Relaxed surfaces of Ba4Au2Br (R-3m)

Miller indices refer to the conventional cell with roughly a = 4.8 Å, c = 47.9 Å. A slab's termination, or an adsorbate's site, needn't be the most stable one. Unless it was free, the lattice is the bulk crystal's, which may come from another functional.

A (0001) slab (2 Au, 4 Ba and 1 Br atoms, net moment 0.4 μB), relaxed in r2SCAN:
7
Lattice="4.6606 0 0 -2.3303 4.0362 0 0 0 27.6115" pbc="T T F"
Ba 0 0 7.887
Au 0 2.691 9.659
Ba 2.33 1.345 11.486
Br 0 0 13.806
Ba 0 2.691 16.126
Au 2.33 1.345 17.952
Ba 0 0 19.725

A (0001) slab with CO2H added as an adsorbate (6 Au, 12 Ba, 3 Br, 1 C, 1 H and 2 O atoms, net moment 0.3 μB), relaxed in r2SCAN with the first 12 atoms held:
25
Lattice="0 8.0725 0 -6.9909 4.0362 0 0 0 27.6115" pbc="T T F"
Ba 0 0 6.637
Ba -2.33 4.036 6.637
Ba -4.661 8.072 6.637
Au -4.661 2.691 8.409
Au 0 2.691 8.409
Au -2.33 6.727 8.409
Ba -2.33 1.345 10.236
Ba -4.661 5.382 10.236
Ba 0 5.382 10.236
Br 0 0 12.556
Br -2.33 4.036 12.556
Br -4.661 8.072 12.556
Ba -6.942 6.75 14.878
Ba -2.331 6.669 14.871
Ba -4.713 10.79 14.861
Au -2.304 1.351 16.528
Au -4.684 5.391 16.739
Au -6.99 9.399 16.738
Ba -2.41 3.917 18.491
Ba -0.103 8.062 18.546
Ba -4.478 8.186 18.566
C -2.355 9.114 20.254
O -3.137 2.013 20.366
O -1.184 1.168 20.994
H -1.215 2.01 21.492

A (0001) slab with CO2H added as an adsorbate (6 Au, 12 Ba, 3 Br, 1 C, 1 H and 2 O atoms), relaxed in r2SCAN with the first 12 atoms held:
25
Lattice="0 8.0725 0 -6.9909 4.0362 0 0 0 27.6115" pbc="T T F"
Ba 0 0 6.637
Ba -2.33 4.036 6.637
Ba -4.661 8.072 6.637
Au -4.661 2.691 8.409
Au 0 2.691 8.409
Au -2.33 6.727 8.409
Ba -2.33 1.345 10.236
Ba -4.661 5.382 10.236
Ba 0 5.382 10.236
Br 0 0 12.556
Br -2.33 4.036 12.556
Br -4.661 8.072 12.556
Ba -4.634 2.682 14.847
Ba -0.035 2.676 14.87
Ba -2.332 6.768 14.871
Au -4.672 5.403 16.62
Au -0.028 5.38 16.611
Au -2.319 1.357 16.739
Ba -2.42 4.065 18.535
Ba -4.73 8.169 18.492
Ba -6.818 11.99 18.575
C -4.662 2.993 20.254
O -5.415 10.072 20.35
O -3.512 2.914 21.023
H -3.514 2.067 21.511

A (0001) slab with CO2H added as an adsorbate (6 Au, 12 Ba, 3 Br, 1 C, 1 H and 2 O atoms, net moment 0.3 μB), relaxed in r2SCAN with the first 12 atoms held:
25
Lattice="0 8.0725 0 -6.9909 4.0362 0 0 0 27.6115" pbc="T T F"
Ba 0 0 6.637
Ba -2.33 4.036 6.637
Ba -4.661 8.072 6.637
Au -4.661 2.691 8.409
Au 0 2.691 8.409
Au -2.33 6.727 8.409
Ba -2.33 1.345 10.236
Ba -4.661 5.382 10.236
Ba 0 5.382 10.236
Br 0 0 12.556
Br -2.33 4.036 12.556
Br -4.661 8.072 12.556
Ba -4.626 2.672 14.843
Ba -0.033 2.673 14.877
Ba -2.329 6.767 14.878
Au -4.671 5.402 16.613
Au -0.02 5.383 16.614
Au -2.298 1.329 16.76
Ba -2.438 4.056 18.505
Ba -4.729 8.16 18.509
Ba -6.784 3.92 18.576
O -4.396 3.835 20.355
O -5.503 9.97 20.359
C -4.819 2.793 20.924
H -4.596 2.668 22

A (0001) slab (2 Au, 4 Ba and 1 Br atoms), relaxed in RPBE:
7
Lattice="4.6606 0 0 -2.3303 4.0362 0 0 0 27.7821" pbc="T T F"
Ba 0 0 7.69
Au 0 2.691 9.532
Ba 2.33 1.345 11.414
Br 0 0 13.891
Ba 0 2.691 16.369
Au 2.33 1.345 18.25
Ba 0 0 20.092

A (0001) slab with N added as an adsorbate (6 Au, 12 Ba, 3 Br and 1 N atoms), relaxed in RPBE with the first 15 atoms held:
22
Lattice="0 8.0725 0 -6.9909 4.0362 0 0 0 27.7821" pbc="T T F"
Ba 0 0 6.44
Ba -2.33 4.036 6.44
Ba -4.661 8.072 6.44
Au -4.661 2.691 8.282
Au 0 2.691 8.282
Au -2.33 6.727 8.282
Ba -2.33 1.345 10.164
Ba -4.661 5.382 10.164
Ba 0 5.382 10.164
Br 0 0 12.641
Br -2.33 4.036 12.641
Br -4.661 8.072 12.641
Ba -4.661 2.691 15.119
Ba 0 2.691 15.119
Ba -2.33 6.727 15.119
Au -2.33 1.345 16.834
Au -4.661 5.382 17.049
Au 0 5.382 17.049
Ba -0.229 0.132 19.151
Ba -2.33 3.772 19.151
Ba -4.432 8.205 19.151
N -2.33 1.345 19.366

A (0001) slab with N added as an adsorbate (6 Au, 12 Ba, 3 Br and 1 N atoms), relaxed in RPBE with the first 15 atoms held:
22
Lattice="0 8.0725 0 -6.9909 4.0362 0 0 0 27.7821" pbc="T T F"
Ba 0 0 6.44
Ba -2.33 4.036 6.44
Ba -4.661 8.072 6.44
Au -4.661 2.691 8.282
Au 0 2.691 8.282
Au -2.33 6.727 8.282
Ba -2.33 1.345 10.164
Ba -4.661 5.382 10.164
Ba 0 5.382 10.164
Br 0 0 12.641
Br -2.33 4.036 12.641
Br -4.661 8.072 12.641
Ba -4.661 2.691 15.119
Ba 0 2.691 15.119
Ba -2.33 6.727 15.119
Au -2.241 1.294 16.893
Au -0.089 5.33 16.893
Au -4.661 5.484 16.893
Ba -6.726 3.883 19.076
Ba -2.595 3.883 19.076
Ba -4.661 8.378 19.076
N -4.661 2.691 19.205

A (0001) slab (6 Au, 12 Ba and 3 Br atoms), relaxed in RPBE with the first 15 atoms held:
21
Lattice="0 8.0725 0 -6.9909 4.0362 0 0 0 27.7821" pbc="T T F"
Ba 0 0 6.44
Ba -2.33 4.036 6.44
Ba -4.661 8.072 6.44
Au -4.661 2.691 8.282
Au 0 2.691 8.282
Au -2.33 6.727 8.282
Ba -2.33 1.345 10.164
Ba -4.661 5.382 10.164
Ba 0 5.382 10.164
Br 0 0 12.641
Br -2.33 4.036 12.641
Br -4.661 8.072 12.641
Ba -4.661 2.691 15.119
Ba 0 2.691 15.119
Ba -2.33 6.727 15.119
Au -2.33 1.345 17.003
Au -4.661 5.382 17.001
Au 0 5.382 17.001
Ba -6.99 4.036 18.832
Ba -2.33 4.037 18.832
Ba -4.662 8.072 18.832

A (0001) slab (2 Au, 4 Ba and 1 Br atoms, net moment 0.4 μB), relaxed in r2SCAN+rVV10:
7
Lattice="4.6606 0 0 -2.3303 4.0362 0 0 0 27.5547" pbc="T T F"
Ba 0 0 7.943
Au 0 2.691 9.705
Ba 2.33 1.345 11.51
Br 0 0 13.777
Ba 0 2.691 16.045
Au 2.33 1.345 17.85
Ba 0 0 19.612
